Relaxed structures: amorphous Si36As22Ga9Se33

A learned potential made each cell by melting and quenching, and DFT then relaxed it at 0 K.

A cell of the glass, with its volume free (As21Ga9Se32Si35), relaxed in r2SCAN+rVV10:
97
Lattice="13.5583 0 0 0 13.5583 0 0 0 13.5583" pbc="T T T"
As 8.383 2.436 0.114
Si 9.723 11.177 0.141
As 9.71 6.21 0.248
Si 13.21 11.644 0.21
As 3.953 10.864 0.549
Se 1.039 13.381 0.559
Ga 12.615 3.526 0.679
Si 7.5 0.168 0.858
Se 6.989 9.205 0.894
Si 5.233 0.707 0.971
Se 1.377 3.57 1.094
Se 0.104 9.547 1.186
Se 11.366 12.398 1.187
Si 2.314 9.876 1.989
Si 8.635 10.375 1.976
As 5.231 2.779 2.227
Si 9.29 2.98 2.217
Si 9.061 5.343 2.326
As 4.046 12.691 2.26
Se 11.514 2.553 2.598
Se 2.902 7.837 2.805
Si 8.026 12.44 2.857
Se 7.137 6.236 3.146
Se 9.942 9.137 3.307
Si 7.297 2.325 3.474
As 5.87 11.94 3.763
Se 1.715 10.965 3.908
Se 10.523 5.733 4.07
As 4.119 1.666 4.161
Si 1.65 8.734 4.529
Si 6.208 0.565 4.593
Se 13.218 7.775 4.818
Se 11.322 13.413 4.846
Se 2.132 4.587 5.003
Si 8.437 5.698 5.004
Si 9.248 12.407 4.974
Si 7.436 3.644 5.401
Ga 9.019 10.015 5.387
Se 0.946 0.718 5.633
Si 3.937 3.387 5.724
Se 5.636 4.814 6.237
As 6.684 10.107 6.29
As 7.707 0.082 6.424
As 8.957 2.207 6.423
Se 12.401 3.741 6.509
Se 2.677 8.52 6.608
Si 12.784 13.165 6.631
Se 10.21 8.518 6.923
As 3.676 12.153 6.855
Si 0.891 4.709 6.972
Ga 0.512 7.063 6.999
Se 13.288 10.907 7.028
Ga 8.312 6.91 7.067
Si 2.288 0.433 7.478
Si 1.969 10.632 7.482
Si 3.587 2.329 7.737
As 6.289 8.121 7.725
Si 7.548 11.671 7.893
Si 11.914 2.783 8.534
Se 9.748 11.707 8.597
Ga 9.548 3.018 8.659
Si 2.23 3.886 8.732
As 12.252 0.414 8.821
Se 9.366 5.492 8.853
Se 13.078 7.91 8.997
Se 5.367 1.987 9.05
As 3.657 5.699 9.242
As 9.793 9.381 9.194
As 4.222 12.06 9.305
Si 0.987 0.459 9.484
Si 7.343 9.067 9.584
As 2.625 10.191 9.706
As 6.493 11.373 9.97
Se 8.308 1.604 10.181
Si 12.882 3.916 10.325
Ga 5.386 4.19 10.286
Si 0.063 6.185 10.391
Ga 7.571 5.245 10.537
As 1.366 2.65 10.627
Si 1.603 12.043 10.782
Si 2.27 6.04 11.106
As 6.86 7.549 11.331
Se 13.165 10.943 11.551
Si 9.422 1.015 12.064
Se 11.666 1.241 12.056
Si 11.42 3.589 12.161
Si 9.122 4.454 12.327
Se 12.549 6.844 12.301
Se 4.241 0.657 12.43
Se 2.807 7.933 12.359
Se 10.26 9.401 12.398
Ga 0.554 8.584 12.517
As 8.248 12.555 12.49
Ga 2.527 4.168 12.619
Se 4.894 3.985 12.678
Si 2.756 12.514 12.827
Si 8.388 8.062 13.027

A cell of the glass, with its volume free (As23Ga9Se34Si37), relaxed in r2SCAN+rVV10:
103
Lattice="13.7398 0 0 0 13.7398 0 0 0 13.7398" pbc="T T T"
Se 8.384 3.387 0.052
Si 5.168 12.88 0.123
Se 8.773 13.316 0.072
Si 3.306 9.809 0.25
Si 9.624 6.906 0.309
Ga 12.203 4.49 0.602
Se 5.778 6.311 0.661
As 11.944 6.969 0.665
Si 0.819 4.018 0.853
Se 12.608 0.534 1.125
As 1.215 9.121 1.055
Si 6.262 11.148 1.235
Ga 7.834 1.417 1.354
Se 8.813 8.757 1.387
Si 8.975 4.988 1.508
Si 12.474 12.023 1.532
Se 5.329 0.939 1.587
As 2.06 5.938 1.564
As 2.126 12.975 1.894
Se 4.643 9.737 2.115
Si 0.754 11.086 2.348
Se 1.519 2.573 2.48
Se 10.894 4.59 2.829
As 3.239 4.225 2.995
Se 10.806 11.616 2.986
As 7.565 11.993 3.101
Se 7.507 4.94 3.244
Se 8.954 1.29 3.457
Ga 3.918 12.827 3.504
Si 9.121 3.457 3.945
As 13.734 7.862 4.126
Se 4.108 7.365 4.355
Si 0.495 10.173 4.481
Se 7.19 10.053 4.608
Si 5.806 11.935 4.704
Ga 11.985 10.86 4.938
Se 13.077 0.328 5.013
Si 2.189 4.801 5.099
Si 1.944 7.119 5.181
Se 2.998 0.776 5.263
Se 5.838 2.743 5.326
Se 0.171 3.762 5.391
Se 10.51 8.983 5.567
Se 9.476 3.598 6.177
Ga 12.619 7.921 6.349
Se 6.995 6.267 6.395
Si 11.788 12.763 6.42
Se 9.492 12.962 6.419
Si 4.738 6.635 6.477
Ga 8.919 10.603 6.512
Si 1.471 10.867 6.523
Si 4.856 1.091 6.621
As 3.827 10.292 6.619
Ga 1.08 13.409 6.598
Si 7.258 3.975 6.707
As 6.357 13.044 6.711
As 3.612 4.536 6.993
Si 13.677 4.599 7.514
Ga 1.893 7.542 7.583
Se 11.955 6.062 7.717
Se 0.245 9.371 7.935
As 4.136 8.324 8.091
Si 4.982 11.746 8.14
Se 8.042 9.302 8.276
As 1.918 5.332 8.61
Si 12.201 13.581 8.603
As 0.675 0.715 8.877
As 4.352 1.609 8.888
Si 13.215 2.836 9
As 7.284 3.903 8.998
As 11.01 1.848 9.102
Si 6.695 1.749 9.465
As 6.192 10.235 9.471
As 8.464 13.651 9.57
Se 11.412 11.794 9.835
As 3.938 13.102 9.884
Si 7.315 11.882 10.684
Se 9.836 4.765 10.841
Se 10.862 8.238 10.808
Se 7.147 7.045 10.928
Si 13.475 4.06 11.086
Se 0.413 6.296 11.148
Se 0.958 10.682 11.158
Si 11.05 1.603 11.501
Si 5.73 13.299 11.619
Si 9.302 6.801 11.721
Si 12.828 11.967 11.667
As 6.588 1.792 11.808
Si 8.829 0.789 11.852
Se 8.739 10.58 11.912
Se 1.669 1.143 12.128
Se 3.657 4.294 12.088
Si 11.412 3.756 12.205
Si 12.558 7.555 12.199
As 3.758 8.228 12.2
Si 1.557 3.362 12.442
Ga 13.018 0.464 12.482
Si 6.068 7.919 12.777
Si 13.652 9.519 12.851
As 11.723 10.763 13.399
Si 3.663 6.132 13.5
As 2.939 12.156 13.472
Si 7.419 9.692 13.572

A cell of the glass, with its volume free (As21Ga9Se32Si35), relaxed in r2SCAN+rVV10:
97
Lattice="13.6233 0 0 0 13.6233 0 0 0 13.6233" pbc="T T T"
Se 1.832 4.824 0.096
As 4.107 10.513 0.192
Si 4.082 4.343 0.346
Si 3.423 0.509 0.391
Se 12.671 2.694 0.394
Si 12.273 8.951 0.697
Se 0.057 12.649 0.717
Ga 8.268 3.623 0.806
Se 10.178 0.369 0.921
Si 6.712 12.889 1.108
Se 7.645 6.044 1.365
Si 4.421 8.507 1.434
As 6.659 1.705 1.527
Si 2.026 8.269 1.63
As 4.463 12.4 1.612
Ga 9.949 6.51 1.785
Ga 10.084 11.509 1.896
Si 11.319 2.05 2.109
Si 1.522 5.965 2.062
Se 2.47 1.627 2.186
As 7.708 11.168 2.344
As 5.018 4.786 2.493
Se 9.878 3.711 2.693
Se 13.036 5.398 2.718
Ga 4.682 2.364 2.977
Si 12.709 9.396 2.966
Si 13.171 12.737 2.987
Si 1.346 9.772 3.367
Si 3.077 5.28 3.637
Se 5.213 8.603 3.639
As 1.804 12.167 3.627
Se 12.525 1.2 3.848
Si 12.404 7.275 3.921
As 11.53 11.26 3.852
Se 10.119 7.126 4.08
Se 8.215 0.926 4.508
Ga 7.515 12.22 4.479
Si 3.659 7.252 4.709
Se 5.032 12.952 4.838
As 2.705 3.509 5.219
Si 1.853 8.582 5.326
Si 5.083 3.083 5.734
Si 6.34 1.038 5.751
As 0.224 6.87 5.766
Se 1.38 12.403 5.981
Se 8.069 10.873 6.37
As 6.386 5.07 6.477
Si 4.336 6.31 6.737
Ga 3.7 11.872 6.675
Se 11.093 9.526 6.895
Se 10.818 13.429 6.933
Si 2.853 9.641 7.175
Se 9.277 3.135 7.449
As 2.572 4.789 7.35
Si 12.397 7.729 7.359
Se 13.019 2.829 7.646
Se 10.932 6.018 7.731
Si 8.817 12.501 7.753
Si 6.892 0.354 7.94
Si 4.174 3.082 7.899
Si 11.003 1.768 8.116
Se 4.404 8.084 8.237
As 2.955 1.186 8.62
As 4.735 13.067 8.658
Si 7.745 2.284 8.922
As 6.149 4.079 8.864
Si 12.387 4.695 8.908
Se 13.422 11.63 8.913
Si 1.331 9.909 8.983
Si 11.432 10.411 9.002
Si 13.491 8.081 9.331
Se 9.52 11.503 9.727
Se 0.59 5.98 9.838
Si 10.836 1.89 10.447
Ga 3.004 7.405 10.642
Se 11.726 8.807 10.611
Se 2.665 10.118 10.799
As 2.892 2.062 10.921
Ga 4.265 12.034 10.909
As 11.623 4.05 11.045
As 9.634 5.431 11.006
As 8.58 1.58 11.055
Se 12.241 0.224 11.216
As 5.351 1.915 11.232
Si 6.222 4.162 11.316
Se 6.824 8.819 11.726
As 2.436 13.487 11.936
Si 8.412 3.761 11.994
As 4.795 5.747 12.194
Si 5.865 10.799 12.255
Se 7.456 12.438 12.632
Si 12.237 0.541 13.443
Se 0.789 8.868 13.368
Si 4.965 2.163 13.515
Ga 6.024 7.4 13.533
Se 10.741 10.43 13.493
Se 11.393 6.927 13.616

A cell of the glass, with its volume free (As23Ga9Se34Si37), relaxed in r2SCAN+rVV10:
103
Lattice="13.9857 0 0 0 13.9857 0 0 0 13.9857" pbc="T T T"
Si 8.218 11.492 0.306
Si 6.569 3.88 0.55
As 3.135 13.659 0.543
Se 5.046 2.235 0.754
As 8.769 3.127 0.824
Se 12.213 4.067 0.94
Si 6.125 10.761 1.033
Se 10.942 0.214 1.086
Ga 6.553 0.385 1.338
Ga 10.1 5.188 1.371
As 0.792 13.395 1.358
Se 11.977 10.105 1.904
As 6.585 8.611 1.966
Se 4.956 12.55 2.099
Ga 12.044 2.025 2.246
Ga 9.763 11.023 2.177
Se 6.492 5.353 2.304
Si 8.108 1.764 2.653
Se 1.368 3.177 2.662
Si 0.228 1.195 2.909
Si 10.363 6.684 3.314
Se 13.888 7.18 3.338
As 8.605 8.924 3.296
Si 11.956 8.425 3.436
Si 7.073 3.602 3.74
As 10.147 2.009 3.916
As 12.507 5.309 3.929
Se 9.157 12.137 4.252
Se 3.798 1.238 4.554
Se 5.303 10.228 4.648
Si 2.321 2.944 4.714
Ga 5.186 3.15 5.084
Se 3.457 4.864 5.083
Si 10.213 13.963 5.104
Si 0.23 0.53 5.223
Si 8.913 3.776 5.234
Si 7.279 9.12 5.243
As 6.411 6.911 5.443
Si 9.925 5.845 5.456
Se 2.035 8.867 5.489
Se 11.664 9.338 5.561
As 6.393 13.494 5.858
Se 1.616 12.806 5.96
Se 12.271 13.48 6.001
Se 0.675 2.504 6.298
As 12.079 5.427 6.417
Si 4.028 9.454 6.391
Si 8.547 0.322 6.717
As 8.092 5.99 6.903
Si 12.633 7.696 6.868
Si 8.338 2.614 7.241
Si 5.996 2.755 7.314
Si 0.996 7.844 7.296
Si 5.23 7.698 7.366
Si 7.625 9.999 7.443
Si 6.186 11.8 7.567
As 5.282 0.557 7.812
As 1.446 5.565 7.788
Ga 2.895 13.447 7.897
Se 4.007 11.099 8.083
Ga 3.817 5.971 8.23
Se 9.543 10.918 8.302
Si 8.79 13.095 8.666
Se 13.059 11.451 8.777
Se 6.779 8.449 8.923
Se 5.259 4.114 8.98
Se 11.754 7.84 9.002
Si 9.302 3.035 9.375
As 1.52 8.812 9.429
As 6.54 13.109 9.513
As 11.471 2.02 9.589
Si 13.265 9.377 9.76
As 1.831 0.445 9.939
Se 9.166 5.307 9.912
Si 1.407 6.48 10.018
As 0.609 3.29 10.213
Si 10.016 0.283 10.275
Ga 3.144 3.608 10.388
Se 3.533 6.08 10.796
As 8.116 1.649 10.985
Si 12.977 11.897 11.02
As 3.48 1.433 11.584
As 13.973 5.325 11.578
Se 4.574 11.613 11.705
Si 0.988 12.985 11.656
As 10.962 12.821 11.884
As 11.71 2.771 12.022
Se 12.87 9.782 11.959
Si 8.624 4.951 12.092
Si 1.41 2.472 12.347
Se 6.358 4.756 12.435
Si 9.425 2.834 12.56
Se 5.513 7.961 12.593
Se 8.792 10.113 12.586
Si 2.681 11.91 12.926
Si 11.948 0.612 13.086
Si 0.303 0.567 13.281
Se 1.545 4.567 13.324
Si 4.758 9.961 13.283
Se 9.534 6.657 13.36
Se 7.704 13.516 13.409
Ga 7.63 8.332 13.714
Se 2.538 9.852 13.941

A cell of the glass, with its volume free (As21Ga9Se32Si35), relaxed in r2SCAN+rVV10:
97
Lattice="13.3683 0 0 0 13.3683 0 0 0 13.3683" pbc="T T T"
Ga 11.161 5.664 0.131
Si 4.555 5.687 0.219
Si 1.309 6.914 0.373
Ga 3.329 12.073 0.491
As 8.053 0.318 0.717
Se 6.707 6.223 0.72
Si 7.712 11.326 0.795
Si 10.936 8.46 1.221
As 4.205 9.929 1.502
Ga 2.74 0.848 1.641
As 6.265 3.041 1.747
Se 3.035 6.35 1.818
Si 13.293 8.24 1.78
As 5.992 0.632 2.039
Si 9.482 10.304 1.99
Se 0.6 10.403 2.069
Se 0.43 0.242 2.167
Se 10.29 6.501 2.395
Si 6.169 10.783 2.562
As 10.586 12.302 2.668
Se 11.38 2.813 2.952
Se 7.798 9.101 3.192
Se 1.365 3.674 3.322
Si 2.626 10.335 3.25
Si 3.193 2.276 3.537
Si 13.347 1.915 3.63
Ga 12.373 6.904 3.638
As 4.951 3.794 3.656
Si 6.807 0.517 4.287
As 8.463 3.93 4.339
Si 9.107 13.361 4.305
Se 5.82 6.686 4.563
Si 9.997 2.162 4.659
Si 11.317 11.407 4.716
Si 3.403 12.059 4.728
As 5.801 11.755 4.784
Se 11.537 9.065 4.947
As 2.537 8.681 5.006
Si 6.526 2.79 5.145
As 0.192 11.981 5.111
Si 2.758 0.86 5.352
Se 12.525 5.397 5.581
Ga 7.386 8.159 5.58
Si 0.412 0.899 5.737
Si 0.31 8.93 5.923
Se 2.998 5.075 6.074
Se 9.572 11.936 6.097
Si 2.689 10.659 6.486
Si 8.604 4.847 6.551
Si 5.168 5.768 6.564
Se 10.981 1.919 6.674
Se 9.16 7.058 6.661
As 5.981 9.483 7.045
Se 3.979 1.443 7.26
As 6.49 3.895 7.347
As 13.034 7.069 7.26
As 0.433 10.834 7.293
Ga 10.722 4.148 7.524
Si 1.826 6.193 7.669
Ga 0.51 0.722 8.126
Si 5.121 7.548 8.147
Se 2.869 8.047 8.503
Se 3.707 11.258 8.526
Se 6.998 12.67 8.584
Si 2.794 13.346 8.605
Si 7.19 10.377 8.87
Se 9.436 9.906 9.124
Se 12.066 13.109 9.341
Se 0.546 2.845 9.531
Si 1.48 4.961 9.576
Se 9.101 1.847 9.739
Si 11.913 4.137 9.705
Se 3.6 4.675 10.306
Se 7.783 6.167 10.271
Si 5.891 7.449 10.358
Si 8.238 13.247 10.417
As 13.062 6.041 10.715
As 5.966 9.799 10.845
As 2.945 0.582 11.038
Si 9.369 11.207 11.038
Ga 10.719 2.713 11.273
As 6.079 2.894 11.467
Si 3.993 6.615 11.539
Si 12.683 12.992 11.515
As 1.588 12.079 11.786
Se 2.24 8.063 11.94
Se 4.87 12.705 11.89
Si 6.839 0.733 12.091
Ga 7.531 4.804 12.245
Se 11.344 11.184 12.239
As 7.9 9.799 12.362
Se 10.552 7.761 12.463
Se 12.168 1.456 12.725
As 0.111 4.973 12.958
Se 2.617 2.476 13.194
Se 9.576 3.848 13.16
Si 4.716 3.36 13.357

A cell of the glass, with its volume free (As23Ga9Se34Si37), relaxed in r2SCAN+rVV10:
103
Lattice="13.8392 0 0 0 13.8392 0 0 0 13.8392" pbc="T T T"
Se 5.681 4.477 0.114
Si 6.972 9.42 0.074
Se 2.411 8.069 0.204
Ga 11.857 10.607 0.447
Si 4.24 9.306 0.514
Si 0.596 13.459 0.504
As 3.857 1.146 0.594
Se 7.82 11.446 0.66
Se 10.49 13.742 0.904
As 12.428 2.808 1.561
Se 5.85 8.185 1.617
Si 12.451 12.672 1.576
Si 12.006 5.212 1.731
Se 3.631 11.168 1.694
Si 1.85 1.009 1.858
As 2.018 4.906 2.021
As 13.464 8.303 2.46
Si 0.726 2.933 2.571
Se 8.918 2.959 2.725
Si 9.601 0.739 2.838
Si 0.067 5.979 2.83
As 3.796 0.207 2.982
Se 10.367 6.278 3.061
Se 10.053 9.982 3.412
Se 7.641 13.488 3.357
Si 11.499 8.172 3.822
As 0.919 9.911 3.788
Se 12.856 12.841 3.858
As 3.193 8.906 4.068
As 4.385 2.079 4.454
Si 11.112 0.305 4.628
Se 6.633 8.784 4.777
Si 0.318 2.898 4.864
Si 8.689 2.884 5.036
As 0.06 5.284 5.174
As 2.518 5.477 5.225
Se 3.48 11.07 5.28
Si 7.949 0.63 5.432
Si 9.574 10.932 5.505
Se 6.917 4.367 5.627
Si 2.362 2.118 5.797
Si 12.111 2.059 5.856
Si 0.435 8.971 5.946
Si 5.643 0.648 6.02
Se 10.586 3.794 5.983
Si 2.381 7.661 6.015
As 12.102 7.991 6.133
Si 7.354 10.477 6.167
Ga 5.552 12.096 6.345
As 9.807 13.173 6.372
Se 1.832 0.138 6.752
Si 6.16 8.035 6.887
Si 2.894 3.995 7.044
As 11.09 10.015 7.099
Ga 7.36 6.079 7.392
Ga 5.212 3.772 7.537
Si 3.135 10.38 7.52
Si 3.951 8.142 7.65
As 0.771 10.707 7.597
Se 9.648 6.436 7.904
Se 12.445 1.344 8.046
Se 5.424 1.399 8.213
Si 9.48 8.67 8.209
As 7.283 9.553 8.383
Se 4.467 11.883 8.65
Ga 3.1 0.28 8.822
Se 1.581 3.729 8.835
Se 0.287 7.059 8.788
As 8.612 2.55 9.132
Se 5.965 5.273 9.331
Si 0.473 9.207 9.395
Si 10.98 2.423 9.524
As 4.248 7.087 9.786
Ga 2.118 5.825 9.887
Se 12.022 4.456 9.979
Se 8.208 12.145 9.992
Se 10.364 8.853 10.457
Se 2.258 9.817 10.709
Si 12.514 9.853 10.739
Se 11.934 12.06 10.689
Ga 8.573 0.632 10.774
As 8.467 4.138 11.005
Si 9.841 11.167 11.149
Se 4.106 2.855 11.175
Ga 2.653 0.73 11.27
As 10.894 1.087 11.493
Se 1.04 5.869 12.027
Ga 6.637 3.014 12.195
Si 11.891 4.098 12.231
As 0.28 0.79 12.271
Se 5.308 9.763 12.375
Se 7.044 0.742 12.616
As 9.928 2.93 12.746
As 4.011 13.114 12.752
As 13.07 9.01 12.87
Si 1.433 9.801 12.87
Si 13.624 2.909 13.283
Si 3.828 3.398 13.339
Se 8.813 8.295 13.322
Si 9.594 10.489 13.431
Se 11.558 6.025 13.481
Si 1.655 4.308 13.567
Si 2.249 11.866 13.79
